Relaxed structures: Cmcm NiB(110) on Pm-3m FeCo(110)

1 cell of NiB(110) on 1 of FeCo(110), with [001] along [001]; the film is strained by +1.7% and −4.4% in the plane and +1.6% along its normal. The learned potential PET-MAD placed the film on the substrate, for up to three pairs of terminations. DFT then relaxed up to 6 Å on each side of the interface, with the rest of the substrate held and the rest of the film rigid, and the same atoms of each slab alone.

The interface (8 B, 6 Co, 6 Fe and 8 Ni atoms), relaxed in r2SCAN+rVV10:
28
Lattice="2.8279 0 0 0 3.9993 0 0 0 34.56" pbc="T T F"
Co 1.414 0 6.601
Fe 0 2 6.601
Fe 0 0 8.6
Co 1.414 2 8.6
Co 1.414 0 10.6
Fe 0 2 10.6
Fe 0 0.005 12.609
Co 1.414 2.007 12.586
Co 1.414 0.004 14.604
Fe 0 2.008 14.591
Co 1.414 1.974 16.471
Fe 0 0.032 16.685
B 1.414 1.138 18.546
Ni 1.414 3.124 18.527
B 0 0.229 19.296
Ni 0 2.059 20.179
Ni 1.414 0.077 20.938
B 1.414 2.112 21.703
B 0 1.137 22.102
Ni 2.827 3.197 22.865
Ni 1.415 1.182 23.688
B 1.412 3.238 24.453
B 2.826 2.256 24.839
Ni 2.827 0.297 25.588
Ni 1.413 2.331 26.385
B 1.411 0.262 27.281
B 2.824 3.267 27.632
Ni 2.825 1.307 28.069

The strained slab of Cmcm NiB(110) alone (8 B and 8 Ni atoms), relaxed in r2SCAN+rVV10:
16
Lattice="2.8279 0 0 0 3.9993 0 0 0 23.04" pbc="T T F"
Ni 1.411 3.137 6.682
B 1.411 1.17 7.15
B 2.825 0.199 7.428
Ni 2.825 2.109 8.351
Ni 1.412 0.138 9.192
B 1.412 2.182 9.945
B 2.826 1.208 10.32
Ni 2.825 3.261 11.113
Ni 1.413 1.252 11.923
B 1.41 3.307 12.688
B 2.824 2.325 13.074
Ni 2.825 0.366 13.823
Ni 1.411 2.4 14.621
B 1.409 0.331 15.517
B 2.822 3.336 15.868
Ni 2.823 1.376 16.305
